Relaxed surfaces of C26Ba4F5 (P-6)

Miller indices refer to the conventional cell with roughly a = 8.9 Å, c = 6.0 Å. A slab's termination, or an adsorbate's site, needn't be the most stable one. Unless it was free, the lattice is the bulk crystal's, which may come from another functional.

A (0001) slab (8 Ba, 52 C and 10 F atoms), relaxed in r2SCAN with the first 35 atoms held:
70
Lattice="8.9333 0 0 -4.4667 7.7365 0 0 0 24.8889" pbc="T T F"
Ba 0 0 10.93
Ba 4.412 0.096 10.93
F 6.777 1.134 10.93
F 2.06 1.3 10.93
F 4.467 2.579 10.93
Ba 6.644 3.774 10.93
Ba 2.343 3.867 10.93
F 0 5.158 10.93
F 4.563 5.302 10.93
C 5.156 0.203 13.959
C 1.375 0.398 13.959
C 2.752 0.794 13.959
C 7.901 0.992 13.959
C 0.343 1.388 13.959
C 5.496 1.591 13.959
C 6.869 1.986 13.959
C 3.097 2.181 13.959
C 4.467 2.579 13.959
C 0.686 2.78 13.959
C 2.064 3.17 13.959
C -1.717 3.37 13.959
C -0.341 3.773 13.959
C 4.807 3.964 13.959
C 6.18 4.364 13.959
C 2.407 4.565 13.959
C 3.779 4.956 13.959
C 0 5.158 13.959
C 1.369 5.555 13.959
C -2.402 5.752 13.959
C -1.028 6.145 13.959
C 4.124 6.347 13.959
C -3.436 6.746 13.959
C 1.716 6.941 13.959
C 3.093 7.34 13.959
C -0.69 7.539 13.959
C 5.154 0.2 7.846
C 2.75 0.794 7.85
C 5.497 1.589 7.834
C 6.87 1.984 7.85
C 3.094 2.181 7.834
C 4.467 2.579 7.819
C 2.063 3.173 7.846
C -1.718 3.371 7.844
C 4.808 3.966 7.834
C 6.183 4.364 7.846
C 2.406 4.563 7.844
C 3.78 4.958 7.85
C -0.688 7.539 7.844
C 1.375 0.397 7.874
C 7.902 0.992 7.874
C 0.343 1.388 7.881
C 0.687 2.779 7.875
C -0.342 3.771 7.861
C 0 5.158 7.851
C 1.372 5.555 7.861
C -2.404 5.752 7.875
C -1.03 6.147 7.861
C 4.123 6.347 7.874
C -3.436 6.745 7.881
C 1.716 6.942 7.875
C 3.093 7.339 7.881
Ba 0 0 16.561
Ba 4.437 0.136 16.722
Ba 2.366 3.826 16.722
Ba 6.597 3.774 16.722
F 2.05 1.239 17.337
F 6.836 1.156 17.337
F 4.514 5.342 17.337
F 4.467 2.579 17.406
F 0 5.158 17.352

A (10-12) slab (16 Ba, 104 C and 20 F atoms), relaxed in r2SCAN with the first 50 atoms held:
140
Lattice="8.9333 0 0 0 16.6171 0 0 0 27.0129" pbc="T T F"
Ba 4.467 10.518 11.445
C 3.777 2.025 11.517
C 7.56 1.84 11.59
C 6.183 1.468 11.735
C 1.03 1.287 11.807
C 3.438 0.728 12.025
C 8.591 0.915 11.952
C 5.836 0.178 12.241
C 2.065 0.362 12.169
F 4.563 8.251 12.333
F 0 8.117 12.386
C 4.467 16.425 12.386
C 8.245 16.238 12.459
C 6.874 15.873 12.602
C 1.713 15.686 12.675
C 0.341 15.314 12.821
Ba 6.644 6.828 12.89
Ba 2.343 6.915 12.856
C 4.126 15.136 12.89
C 2.75 14.76 13.037
C 6.531 14.575 13.11
F 4.467 5.715 13.326
C 0 14.024 13.326
C 5.153 14.211 13.253
C 2.403 13.472 13.542
C 7.564 13.654 13.471
C 1.029 13.105 13.686
F 2.06 4.525 13.792
C 4.81 12.915 13.76
F 6.777 4.37 13.853
C 3.434 12.546 13.905
C 7.219 12.363 13.977
C 5.842 11.994 14.121
Ba 4.412 3.403 14.231
C 0.689 11.811 14.192
Ba 0 3.314 14.266
C 8.243 11.438 14.338
C 3.093 11.253 14.411
C 5.497 10.7 14.628
C 1.716 10.882 14.556
C 7.905 10.141 14.846
C 4.124 10.329 14.773
C 6.531 9.775 14.99
C 1.369 9.591 15.062
F 4.467 0.913 15.207
F 0.096 1.047 15.154
C 0 9.221 15.207
C 3.779 9.034 15.28
C 2.407 8.669 15.423
C 6.18 8.482 15.496
F 2.54 1.797 7.82
F 6.89 0.573 8.237
C 1.148 10.799 8.218
C 2.337 11.215 8.209
C 3.512 10.409 8.47
C 4.834 10.852 8.507
C 0.648 9.551 8.636
Ba 0.321 1.242 8.745
C 5.851 9.85 8.732
C 7.228 10.233 8.68
Ba 6.685 12.981 8.662
C 3.095 9.043 8.838
C 8.198 9.22 8.776
Ba 4.425 0.569 8.88
C 5.491 8.479 9.038
C 1.718 8.655 8.954
F 4.664 14.663 9.028
C 4.12 8.098 9.138
F 1.939 15.991 9.094
C 7.884 7.882 9.178
C 6.516 7.525 9.326
C 1.369 7.335 9.382
C 8.925 6.962 9.494
C 3.774 6.78 9.574
C 2.403 6.409 9.703
C 6.173 6.218 9.777
C 4.801 5.852 9.914
Ba 2.421 13.638 9.861
C 8.585 5.677 9.996
F 8.895 13.171 9.998
C 7.21 5.302 10.13
C 2.061 5.122 10.215
C 4.462 4.565 10.415
C 0.688 4.772 10.381
C 3.094 4.21 10.585
C 6.865 4.022 10.652
C 5.498 3.659 10.796
C 0.341 3.496 10.921
F 6.401 12.028 11.038
C 2.747 2.938 11.13
C 7.903 3.123 11.053
Ba 8.692 10.852 11.243
C 1.381 2.58 11.296
F 2.2 11.473 11.265
C 5.152 2.385 11.35
C 8.594 7.936 15.725
C 4.812 8.122 15.658
C 7.227 7.578 15.891
F 8.495 14.694 15.925
C 2.066 7.389 15.96
Ba 6.465 16.236 16.019
C 0.698 7.021 16.09
Ba 1.737 15.904 16.053
C 4.472 6.854 16.21
C 3.105 6.489 16.348
C 6.883 6.304 16.43
C 0.359 5.742 16.62
C 5.51 5.951 16.586
C 7.921 5.39 16.786
C 2.766 5.212 16.87
C 1.396 4.835 17.001
C 5.175 4.672 17.114
F 5.652 14.037 17.071
C 7.585 4.108 17.31
C 3.797 4.309 17.255
C 1.061 3.543 17.503
C 6.207 3.761 17.475
C 8.615 3.184 17.645
F 1.859 13.141 17.591
C 3.46 3.018 17.754
Ba 2.098 10.588 17.775
C 2.092 2.623 17.859
C 5.865 2.49 18.019
Ba 8.144 13.454 18.014
C 8.279 1.885 18.136
C 4.494 2.125 18.14
Ba 5.994 9.691 18.13
C 1.777 1.271 18.26
C 0.365 0.908 18.355
C 6.9 1.569 18.372
C 2.798 0.316 18.471
F 8.403 10.753 18.474
F 4.487 11.626 18.541
C 4.154 0.788 18.551
C 8.865 16.185 18.598
F 3.73 8.983 18.699
C 6.523 0.267 18.871
C 7.574 15.886 18.888
Ba 3.881 14.225 18.993
C 5.173 16.505 18.968

A (10-11) slab (12 Ba, 78 C and 15 F atoms), relaxed in r2SCAN with the first 43 atoms held:
105
Lattice="8.9333 0 0 4.4667 9.8269 0 0 0 29.9889" pbc="T T F"
C 8.591 2.642 12.182
C 3.438 2.483 12.306
C 2.065 2.174 12.548
C 5.836 2.018 12.67
C 4.467 1.706 12.915
F 10.994 6.628 12.908
C 8.245 1.547 13.039
F 6.777 6.497 13.011
C 6.874 1.239 13.281
C 1.713 1.081 13.405
C 9.274 0.766 13.651
Ba 8.933 5.604 13.71
Ba 4.412 5.679 13.651
C 4.126 0.616 13.769
C 2.75 0.298 14.017
C 6.531 0.141 14.14
C 9.619 9.661 14.381
C 4.467 9.503 14.505
C 12.03 9.19 14.75
C 6.869 9.036 14.871
C 5.496 8.725 15.114
F 9.029 3.688 15.211
C 9.276 8.565 15.239
F 4.467 3.574 15.3
C 7.901 8.253 15.484
C 11.685 8.098 15.605
C 10.308 7.786 15.85
C 5.156 7.632 15.97
Ba 6.81 2.558 16.096
Ba 2.178 2.484 16.154
C 3.777 7.316 16.217
C 7.56 7.16 16.34
C 6.183 6.846 16.586
C 9.964 6.692 16.706
F 8.933 1.544 16.89
C 8.591 6.378 16.952
C 3.438 6.219 17.076
C 10.998 5.91 17.319
C 5.836 5.754 17.441
F 6.527 0.537 17.679
C 4.467 5.442 17.685
F 2.31 0.406 17.781
C 8.245 5.283 17.81
Ba 0.638 0.111 7.803
F 2.869 1.304 7.759
C 10.233 7.927 7.963
C 3.8 7.596 8.197
C 9.043 7.668 8.201
C 11.414 7.232 8.382
C 6.168 7.225 8.703
C 4.809 6.803 8.826
F 7.224 0.82 8.871
Ba 4.894 1.592 8.969
C 8.535 6.631 9.005
C 7.15 6.342 9.198
C 10.982 6.123 9.259
C 4.452 5.642 9.612
C 9.605 5.853 9.552
C 3.079 5.339 9.859
C 6.846 5.197 10.009
C 5.48 4.881 10.244
F 0.629 0.095 10.33
C 9.264 4.76 10.417
C 7.888 4.451 10.65
F 9.182 9.623 10.703
C 2.734 4.281 10.757
Ba 11.702 8.813 10.903
C 10.297 3.993 11.03
C 5.144 3.833 11.151
Ba 6.878 8.488 11.259
C 3.768 3.533 11.4
C 7.556 3.397 11.548
C 6.181 3.09 11.801
C 9.959 2.94 11.928
F 4.598 7.637 12.081
C 6.874 5.005 18.077
C 10.646 4.859 18.218
C 9.273 4.548 18.47
Ba 8.93 9.282 18.532
C 4.125 4.386 18.571
Ba 4.463 9.36 18.595
C 2.752 4.104 18.847
C 6.525 3.945 18.968
C 5.154 3.624 19.195
C 8.933 3.5 19.368
C 7.553 3.174 19.582
C 2.405 3.024 19.711
F 8.806 7.207 19.89
C 4.803 2.515 20.03
C 9.971 2.724 19.971
C 3.43 2.196 20.257
F 4.465 7.269 20.321
C 7.201 2.032 20.355
C 5.827 1.686 20.571
C 0.721 1.531 20.708
C 3.067 0.969 20.925
C 8.265 1.228 20.889
C 1.697 0.567 21.031
Ba 10.906 6.496 21.124
C 5.406 0.443 21.23
C 7.755 0.049 21.445
C 4.078 0.065 21.39
C 11.037 9.405 21.438
Ba 6.953 7.648 21.732
F 9.003 6.414 22.61

A (10-11) slab (12 Ba, 78 C and 15 F atoms), relaxed in r2SCAN with the first 42 atoms held:
105
Lattice="8.9333 0 0 4.4667 9.8269 0 0 0 29.9867" pbc="T T F"
C 6.183 3.11 12.18
C 9.964 2.956 12.3
C 8.591 2.642 12.546
F 4.467 7.634 12.484
C 3.438 2.483 12.67
C 2.065 2.174 12.912
C 5.836 2.018 13.035
C 4.467 1.706 13.279
F 10.994 6.628 13.272
C 8.245 1.547 13.403
F 6.777 6.497 13.375
C 6.874 1.239 13.645
C 1.713 1.081 13.769
C 9.274 0.766 14.015
Ba 4.412 5.679 14.015
C 4.126 0.616 14.133
Ba 8.933 5.604 14.074
C 2.75 0.298 14.382
C 6.531 0.141 14.505
C 9.619 9.661 14.745
C 4.467 9.503 14.869
C 12.03 9.19 15.114
C 6.869 9.036 15.235
C 5.496 8.725 15.478
F 9.029 3.688 15.575
C 9.276 8.565 15.604
F 4.467 3.574 15.664
C 7.901 8.253 15.848
C 11.685 8.098 15.97
C 10.308 7.786 16.214
C 5.156 7.632 16.335
Ba 2.178 2.484 16.518
Ba 6.81 2.558 16.46
C 3.777 7.316 16.581
C 7.56 7.16 16.704
C 6.183 6.846 16.95
C 9.964 6.692 17.07
F 8.933 1.544 17.254
C 8.591 6.378 17.316
C 3.438 6.219 17.441
C 10.998 5.91 17.683
C 5.836 5.754 17.805
C 7.835 8.53 8.184
Ba 8.88 0.662 8.261
C 6.636 8.166 8.261
C 10.346 8.298 8.518
C 9.036 7.857 8.618
F 2.182 1.683 8.723
F 6.878 2.025 8.724
C 3.805 7.694 8.728
C 11.367 7.364 8.924
Ba 4.596 1.171 8.958
C 6.151 7.036 8.955
C 4.769 6.777 9.185
C 8.603 6.643 9.337
C 7.226 6.283 9.526
C 10.999 6.159 9.662
C 9.629 5.851 9.919
C 4.454 5.637 9.991
C 3.085 5.348 10.248
C 6.875 5.19 10.379
C 5.496 4.883 10.608
F 0.069 0.121 10.758
C 9.277 4.762 10.78
C 7.904 4.454 11.024
C 2.743 4.286 11.132
F 8.917 9.597 11.142
C 10.306 4.004 11.405
C 5.152 3.835 11.509
Ba 6.554 8.612 11.518
Ba 11.346 8.68 11.537
C 3.775 3.531 11.761
C 7.559 3.405 11.926
F 6.339 0.636 17.988
F 2.396 0.48 18.09
C 4.47 5.471 18.078
C 8.246 5.313 18.2
C 6.876 5.014 18.455
C 10.654 4.859 18.574
C 9.281 4.566 18.838
Ba 13.11 9.483 18.949
C 4.132 4.417 18.973
Ba 8.888 9.255 19.116
C 2.758 4.12 19.233
C 6.538 3.961 19.353
C 5.164 3.657 19.592
C 8.945 3.515 19.748
F 11.075 7.925 19.884
C 7.579 3.204 19.983
C 2.412 3.044 20.114
C 9.974 2.726 20.359
C 4.821 2.568 20.459
C 3.445 2.253 20.697
F 8.008 7.335 20.704
C 7.263 2.058 20.787
C 5.879 1.789 21.018
C 9.614 1.521 21.092
C 8.241 1.169 21.262
Ba 10.138 6.148 21.348
C 3.037 1.068 21.437
C 1.718 0.635 21.535
C 5.4 0.717 21.79
C 4.193 0.34 22.01
Ba 6.998 8.215 22.866
F 8.95 6.713 23.37

A (11-22) slab (20 Ba, 130 C and 25 F atoms), relaxed in r2SCAN with the first 64 atoms held:
175
Lattice="10.7944 0 0 0 15.473 0 0 0 28.3351" pbc="T T F"
C 4.538 0.397 11.951
C 4.535 5.555 11.953
C 4.252 9.328 12.145
C 4.256 14.481 12.143
C 3.971 2.78 12.336
C 3.972 7.934 12.335
C 3.685 1.39 12.53
C 3.683 11.7 12.531
F 8.798 2.579 12.722
C 3.401 5.158 12.722
Ba 8.798 7.737 12.722
C 3.401 10.315 12.722
F 8.798 12.894 12.722
Ba 8.843 15.377 12.692
F 8.719 10.171 12.776
C 3.119 3.773 12.913
C 3.117 14.085 12.915
C 2.831 7.534 13.109
C 2.834 12.693 13.107
C 2.549 0.991 13.3
C 2.55 6.145 13.3
C 2.268 9.919 13.491
C 2.263 15.075 13.494
C 1.983 3.373 13.684
C 1.981 8.532 13.685
C 1.693 1.984 13.881
F 7.093 6.436 13.879
Ba 6.996 11.699 13.944
C 1.693 12.303 13.881
Ba 6.859 3.869 14.037
F 6.886 14.339 14.019
C 1.413 5.751 14.071
C 1.409 10.908 14.073
C 1.126 4.367 14.266
C 1.124 14.679 14.267
C 0.841 8.133 14.458
C 0.838 13.292 14.461
C 0.559 6.745 14.65
C 0.556 1.591 14.652
C 0.276 0.198 14.842
C 0.274 10.517 14.843
C 10.781 3.963 15.038
C 10.783 9.126 15.037
Ba 5.102 0 15.229
C 10.499 2.579 15.229
F 5.102 5.158 15.229
Ba 5.147 7.641 15.199
F 5.102 10.315 15.229
C 10.499 12.894 15.229
F 5.023 2.435 15.283
C 10.215 6.349 15.422
C 10.217 11.509 15.42
C 9.931 4.957 15.614
C 9.929 15.27 15.616
C 9.646 8.727 15.808
C 9.647 13.882 15.807
C 9.366 2.182 15.998
C 9.361 7.338 16.001
C 9.079 0.796 16.193
C 9.081 11.109 16.191
C 8.791 4.566 16.388
C 8.791 9.721 16.388
F 3.397 14.173 16.386
Ba 3.3 3.963 16.452
C 10.243 7.448 8.439
F 3.491 7.467 8.44
C 9.892 6.244 8.503
C 10.28 12.812 8.46
C 10.626 14.013 8.463
C 10.166 1.02 8.708
F 3.35 14.395 8.706
C 9.792 15.168 8.748
Ba 3.837 5.061 8.813
Ba 3.975 12.151 8.838
C 9.5 3.385 8.94
C 9.486 8.584 8.891
C 9.895 9.923 8.889
C 9.093 12.25 8.979
C 9.194 2.003 9.066
C 8.763 5.702 9.128
C 8.864 10.86 9.182
C 8.504 4.31 9.286
C 8.511 14.678 9.278
C 8.2 13.29 9.426
C 8.231 8.124 9.489
C 7.923 1.584 9.626
C 7.923 6.736 9.648
F 2.363 3.093 9.706
C 7.613 0.198 9.773
Ba 1.761 0.505 9.807
C 7.622 10.489 9.792
Ba 1.644 8.397 9.904
C 7.306 3.94 9.97
C 7.343 9.111 10.005
F 2.191 11.033 10.041
F 2.05 5.893 10.121
C 7.011 12.888 10.111
C 7.029 2.561 10.152
C 6.746 11.495 10.314
C 6.761 6.34 10.381
C 6.458 15.267 10.52
C 6.481 4.946 10.56
C 6.172 13.887 10.702
C 6.206 8.714 10.77
C 5.908 2.167 10.935
Ba 0.312 4.337 10.923
C 5.925 7.336 10.963
C 5.642 0.791 11.14
C 5.637 11.097 11.128
C 5.367 4.553 11.358
C 5.369 9.716 11.351
Ba 10.732 11.931 11.361
F 0.182 14.523 11.446
C 5.078 3.166 11.538
F 10.732 6.918 11.492
C 5.072 13.487 11.523
C 4.797 12.101 11.733
C 4.805 6.937 11.751
F 3.15 6.672 16.445
C 8.538 3.18 16.606
C 8.526 13.485 16.584
Ba 3.119 11.549 16.681
C 8.247 6.944 16.799
C 8.253 12.102 16.791
C 7.96 0.403 16.977
C 7.963 5.562 16.992
C 7.695 9.328 17.204
C 7.673 14.484 17.153
F 1.603 2.114 17.31
C 7.427 2.788 17.414
C 7.425 7.944 17.407
F 1.513 9.826 17.506
C 7.144 1.404 17.588
C 7.142 11.698 17.597
C 6.857 5.162 17.801
C 6.877 10.322 17.814
C 6.544 14.085 17.936
C 6.592 3.778 18.005
F 1.208 12.652 17.987
C 6.295 7.547 18.199
C 6.302 12.692 18.175
Ba 1.668 15.163 18.238
C 6.008 1.009 18.363
C 6.004 6.16 18.382
Ba 1.552 7.364 18.381
C 5.748 9.922 18.598
C 5.74 15.094 18.562
F 10.564 5.566 18.701
C 5.427 3.385 18.751
C 5.439 8.542 18.765
C 5.144 1.986 18.925
C 5.203 12.297 19.008
C 4.803 5.786 19.085
C 4.504 4.372 19.198
C 4.909 10.905 19.196
Ba 0.309 3.176 19.418
C 4.218 8.132 19.429
C 4.641 14.725 19.411
F 10.288 0.603 19.477
C 3.207 3.873 19.546
C 3.892 6.748 19.533
C 3.959 1.55 19.646
Ba 0.406 10.8 19.61
C 4.41 13.332 19.597
C 2.998 2.594 19.841
F 10.189 8.4 19.762
C 3.73 0.185 19.927
C 3.278 9.113 19.915
C 3.703 10.432 19.903
Ba 8.663 6.416 20.034
Ba 8.377 14.715 20.098
F 9.576 12.693 20.288
C 3.353 12.783 20.34
C 3.003 11.584 20.451
F 9.308 4.26 20.889

A (21-31) slab (20 Ba, 130 C and 25 F atoms), relaxed in r2SCAN with the first 64 atoms held:
175
Lattice="10.7944 0 0 -3.106 14.7315 0 0 0 28.8341" pbc="T T F"
C 0.307 11.909 12.158
C 1.445 12.775 12.226
Ba 1.996 0.204 12.394
C 7.964 0.638 12.429
Ba 0.352 7.518 12.361
C 3.717 14.5 12.364
C 10.237 2.366 12.564
C 0.579 3.232 12.629
C 2.859 4.964 12.767
C 3.992 5.826 12.833
F 9.31 5.705 12.928
F 7.979 13.269 12.894
C 6.27 7.558 12.969
C 7.407 8.424 13.034
C -1.118 10.151 13.167
C 0.023 11.015 13.241
F 5.988 11.448 13.272
C 2.299 12.745 13.376
C 3.436 13.609 13.445
C 8.812 0.606 13.576
C 9.952 1.472 13.645
Ba 4.186 9.78 13.647
Ba 5.737 2.314 13.808
C 1.432 3.203 13.778
C 2.572 4.07 13.845
F 3.78 0.639 13.995
C 4.843 5.799 13.977
C 5.98 6.661 14.048
F 2.291 7.96 14.15
C 8.258 8.394 14.181
C -1.401 9.255 14.253
C 0.873 10.983 14.389
C 2.012 11.853 14.451
C 4.287 13.582 14.589
C 5.421 14.445 14.654
C 0.011 1.445 14.791
C 1.15 2.311 14.859
C 3.422 4.036 14.997
Ba 9.389 4.472 15.028
Ba 7.745 11.786 14.995
C 4.563 4.905 15.063
C 6.836 6.634 15.198
C 7.972 7.499 15.263
C -0.543 9.231 15.401
F 7.684 2.805 15.527
C 0.591 10.094 15.467
F 5.908 9.972 15.561
C 2.869 11.826 15.603
C 4.005 12.692 15.667
C 6.275 14.419 15.801
C 10.522 0.551 15.875
F 5.693 0.984 15.906
C 2.003 2.281 16.01
C 3.14 3.144 16.079
C 5.411 4.874 16.21
C 6.551 5.74 16.278
Ba 0.784 14.048 16.28
Ba 2.336 6.581 16.442
C 8.825 7.47 16.412
C -0.83 8.337 16.478
F 0.379 4.906 16.629
C 1.442 10.066 16.61
C 2.579 10.929 16.681
F -1.11 12.227 16.784
F 2.667 2.726 7.808
C 5.888 1.515 7.977
C 6.844 2.317 8.039
Ba 9.084 8.021 8.04
C 9.121 4.317 8.241
Ba 1.734 0.51 8.281
C -0.75 5.223 8.387
C 1.462 7.189 8.645
C 6.262 10.148 8.624
C -1.892 11.601 8.581
C -0.838 12.369 8.627
C 2.538 7.961 8.683
C 5.104 9.558 8.666
F 7.162 6.768 8.777
C 1.215 14.437 8.815
C 5.43 0.543 8.911
C 7.784 2.379 9.09
C 8.869 3.277 9.168
C 0.249 5.133 9.399
Ba 4.152 3.539 9.495
C 1.322 6.051 9.495
C 3.616 7.751 9.6
C 4.788 8.558 9.637
Ba 2.463 10.661 9.588
C 7.211 10.108 9.679
C 8.426 10.849 9.69
C -0.1 12.613 9.824
C 0.985 13.574 9.909
C 6.328 0.592 10.079
C 7.468 1.463 10.149
C 9.717 3.248 10.325
F -2.757 14.543 10.325
C 0.032 4.147 10.409
F -1.34 7.542 10.468
F 2.777 1.752 10.562
C 2.261 5.919 10.569
C 3.403 6.783 10.635
C 5.689 8.475 10.747
Ba 7.734 5.595 10.831
C 6.855 9.301 10.807
C -1.579 10.925 10.88
C -0.465 11.822 10.956
Ba 6.287 12.732 11.079
C 1.767 13.618 11.116
F 4.165 11.332 11.236
C 2.896 14.49 11.19
C 8.282 1.492 11.328
C 9.405 2.368 11.405
F 5.906 3.774 11.546
C 0.879 4.114 11.555
C 2.009 4.978 11.623
F 1.952 9.363 11.644
C 4.279 6.712 11.757
C 5.415 7.574 11.821
C 7.704 9.29 11.949
C -1.943 10.131 12.007
C 4.845 12.678 16.815
C 5.956 13.561 16.9
C 0.548 0.561 17.035
C 1.679 1.427 17.101
C 3.949 3.17 17.244
C 5.077 4.037 17.308
C 7.349 5.773 17.454
C 8.474 6.661 17.531
F 7.934 10.343 17.464
Ba 7.499 1.506 17.698
C -0.071 8.422 17.682
C 1.085 9.27 17.744
F 9.535 2.932 17.815
Ba 6.012 8.9 17.819
C 3.414 10.919 17.838
C 4.546 11.8 17.901
F 4.211 7.169 18.079
C 6.763 13.602 18.088
F 2.865 14.281 18.215
C -2.885 14.462 18.153
C 2.521 1.413 18.263
C 3.657 2.284 18.326
C 5.894 4.048 18.478
C 7.026 4.917 18.551
F 1.939 5.81 18.709
C 9.217 6.771 18.748
F 0.884 12.466 18.673
C -0.483 7.692 18.838
C 3.093 10.079 18.948
C 1.851 9.331 18.961
Ba -1.132 11.132 19.036
C 5.371 11.805 19.065
C 6.453 12.717 19.164
C 2.271 0.492 19.332
C -2.019 14.434 19.295
C 4.537 2.208 19.442
Ba 0.504 3.897 19.35
C 5.626 3.101 19.524
C 7.858 4.918 19.716
C 8.864 5.902 19.841
C 4.085 9.967 19.974
C 5.135 10.767 20.013
C 0.306 7.883 20.063
C 1.454 8.673 20.142
C 7.374 12.735 20.238
C 3.293 0.342 20.31
C 4.357 1.127 20.346
C -2.389 13.5 20.295
Ba 2.442 13.253 20.359
C 6.641 3.041 20.505
C 7.605 3.872 20.631
Ba 3.314 6.706 20.595
C -1.116 6.128 20.97
C -0.228 6.999 21.037
F 2.209 4.587 21.075

A (21-32) slab (20 Ba, 130 C and 25 F atoms), relaxed in r2SCAN with the first 68 atoms held:
175
Lattice="10.7944 0 0 -3.9919 18.439 0 0 0 26.2108" pbc="T T F"
C 7.668 1.323 11.131
C 8.518 0.172 11.191
C 6.233 16.316 11.299
C 7.084 15.169 11.354
Ba 5.057 10.68 11.54
C -1.15 11.731 11.513
C -2.003 12.88 11.458
Ba 1.701 1.364 11.566
C 0.557 9.437 11.62
C 1.413 8.288 11.673
C 3.969 4.851 11.835
C 3.119 5.998 11.778
C 5.679 2.554 11.942
C 6.527 1.408 11.999
F -0.084 2.974 11.965
F 3.111 12.409 11.992
C 4.239 17.554 12.108
C 5.098 16.406 12.158
F 8.798 4.891 12.267
C 7.654 12.968 12.32
C 6.803 14.111 12.267
C -1.432 10.67 12.429
C -0.579 9.522 12.483
C 1.98 6.079 12.646
Ba 7.041 6.621 12.567
C 1.123 7.23 12.594
Ba -0.489 15.812 12.696
C 4.539 2.642 12.806
C 3.685 3.787 12.754
F -2.212 17.731 12.845
C 6.247 0.342 12.916
F 5.102 8.419 12.969
C 3.106 17.639 12.969
C 5.669 14.196 13.129
C 4.814 15.341 13.077
C 7.373 11.907 13.235
C 8.223 10.755 13.295
C -0.865 8.46 13.402
C -0.013 7.313 13.458
Ba 8.754 2.824 13.644
C 2.547 3.875 13.617
C 1.693 5.024 13.562
C 4.254 1.581 13.724
Ba 1.405 11.947 13.67
C 5.11 0.432 13.777
C 3.674 15.434 13.939
C 2.824 16.581 13.882
C 5.383 13.137 14.046
F 6.807 4.553 14.096
C 6.232 11.992 14.103
F -0.379 13.557 14.069
C 7.936 9.698 14.212
C 8.794 8.551 14.262
C 0.556 5.113 14.424
C -0.295 6.255 14.371
F -2.291 15.475 14.371
C 2.265 2.814 14.533
C 3.118 1.666 14.587
Ba 6.746 17.204 14.671
C 0.827 17.813 14.698
Ba 3.208 7.957 14.8
C 1.685 16.663 14.75
F 1.485 9.875 14.949
C 4.244 13.225 14.91
C 3.39 14.371 14.858
C 5.951 10.926 15.02
F 8.798 0.563 15.073
C 6.803 9.783 15.073
F 4.955 1.36 7.4
C 1.583 13.689 8.048
Ba 6.031 12.597 8.052
C 0.924 14.786 8.055
C 4.327 10.395 8.345
C 3.5 11.45 8.292
C 6.841 6.878 8.448
C 6.098 7.978 8.448
F 5.05 14.812 8.449
Ba 3.869 3.147 8.542
C 9.309 3.415 8.5
C 8.528 4.451 8.477
C 0.332 0.997 8.691
Ba 1.042 17.695 8.718
C -2.927 18.407 8.739
C 1.336 12.527 8.817
C -0.337 14.942 8.772
C -1.107 16.104 8.77
C 2.217 11.432 8.908
Ba 8.597 8.963 9.018
C 3.978 9.198 9.045
C 4.836 8.051 9.109
C 7.307 4.552 9.19
C 6.478 5.702 9.154
C 9.064 2.288 9.328
C 9.925 1.166 9.414
C -0.638 13.806 9.623
C -2.255 16.129 9.579
C -3.108 17.279 9.56
C 0.193 12.647 9.663
C 1.918 10.356 9.786
C 2.794 9.226 9.851
F 7.148 10.718 9.93
F 1.909 3.636 9.99
C 5.331 5.783 9.999
C 4.495 6.952 9.962
F 3.779 1.136 10.056
C 7.032 3.481 10.094
C 7.916 2.358 10.177
Ba 3.402 14.431 10.223
C 9.656 0.085 10.32
F 5.351 12.833 10.382
C 6.524 17.379 10.386
Ba -0.196 5.097 10.534
C -1.759 13.903 10.502
C -2.597 15.058 10.464
C -0.061 11.603 10.609
C 0.794 10.459 10.661
C 3.367 7.034 10.834
F 8.89 7.308 10.808
C 2.521 8.176 10.783
C 5.072 4.734 10.944
F 1.458 16.152 10.919
C 5.923 3.585 10.996
C 9.382 6.359 15.246
C 8.53 7.498 15.192
C 1.138 2.917 15.4
C 0.301 4.071 15.355
C 2.864 0.623 15.525
C -0.277 17.922 15.587
C 2.262 14.468 15.736
C 1.419 15.616 15.692
C 3.981 12.181 15.845
C 4.845 11.035 15.909
Ba -2.286 13.421 15.858
C 7.375 7.574 16.033
C 6.534 8.726 15.98
Ba 5.161 4.093 16.054
F 3.214 5.683 16.068
C -0.834 4.158 16.224
C 9.098 5.303 16.164
C 0.864 1.861 16.319
F 6.423 15.157 16.337
C 1.738 0.729 16.388
F -1.677 11.121 16.46
C -0.528 16.88 16.534
F 1.386 7.702 16.562
C 1.945 13.401 16.64
C 0.313 15.714 16.58
C 2.858 12.296 16.714
F 5.415 1.806 16.811
C 5.406 8.802 16.84
C 4.605 9.973 16.829
C 7.035 6.496 16.905
C 7.917 5.378 16.974
C -0.292 1.906 17.147
C 9.663 3.05 17.087
Ba 7.349 0.348 17.226
C -2.56 18.105 17.286
Ba 0.218 9.84 17.443
C 0.773 13.378 17.433
C -1.678 17.009 17.368
C 0.033 14.562 17.457
C 5.761 6.518 17.574
C 5.016 7.647 17.571
C 3.446 10.157 17.621
C 2.732 11.215 17.614
C 7.671 4.204 17.728
C 8.434 3.171 17.787
C 10.141 0.741 17.899
C -3.828 18.104 17.966
C -1.165 14.84 18.211
C -1.901 15.876 18.207
F 3.748 16.577 18.258
Ba 2.552 6.675 18.469
Ba 5.881 15.626 18.704
F 0.864 8.228 19.27
